Relaxed structures from a DFT study of the aqueous cleavage of the Sn-O bond of Sn(OH)2F-OSn(OH)3 (a cluster model of SnO2) by acid hydrolysis with H3O⁺; 3 further explicit waters, hydrolysis

They can include metastable forms and fragments. Learned potentials proposed many of the starting structures.

The reactants' complex (1 F, 14 H, 10 O and 2 Sn atoms, charge +1, singlet), relaxed in B3LYP-D4 in a continuum of water:
27
pbc="F F F"
O 1.679 3.228 -1.684
Sn 1.282 1.616 -0.539
O 0.127 0.587 -1.857
O 3.185 1.109 -0.272
O 0.925 -0.149 0.675
Sn -0.768 -1.088 1.393
O -1.745 -0.474 -0.441
O -2.52 -1.889 1.886
F 0.228 -1.652 3.015
O 0.206 2.502 0.921
O -0.082 -2.778 0.28
O -1.223 0.843 2.227
O 0.87 -2.067 -1.974
H 0.868 3.693 -1.947
H 0.45 -2.5 -2.734
H 3.768 1.74 -0.727
H -1.123 -0.018 -1.104
H -2.508 -2.213 2.802
H -2.17 1.067 2.257
H -0.729 1.606 1.743
H -0.079 3.403 0.697
H 0.29 -2.545 -0.66
H -0.742 -3.486 0.172
H 0.632 -1.11 -2.046
H 1.749 -0.606 0.917
H -2.52 0.101 -0.321
H -0.048 1.08 -2.676

The products' complex (1 F, 14 H, 10 O and 2 Sn atoms, charge +1, singlet), relaxed in B3LYP-D4 in a continuum of water:
27
pbc="F F F"
O -0.372 -2.682 -3.452
Sn 0.151 -1.063 -2.42
O 0.883 -0.057 -4.007
O -1.255 0.27 -1.857
O 1.838 -0.843 -1.337
Sn 0.219 0.907 1.927
O -1.347 0.73 3.488
O 0.07 2.888 2.083
F 1.642 0.695 3.314
O -0.478 -2.148 -0.61
O -1.429 1.039 0.559
O 1.684 1.038 0.374
O 0.035 -1.075 1.654
H -0.714 -3.386 -2.876
H 0.457 -0.338 -4.833
H -1.283 1.033 -2.458
H -1.311 1.405 4.19
H 0.682 3.229 2.755
H -1.416 -2.402 -0.591
H 1.703 1.882 -0.11
H 1.747 0.274 -0.318
H -1.321 0.725 -0.421
H -1.849 1.915 0.532
H -0.272 -1.7 0.288
H 2.595 -0.635 -1.911
H -1.401 -0.134 3.935
H 0.744 -1.566 2.1
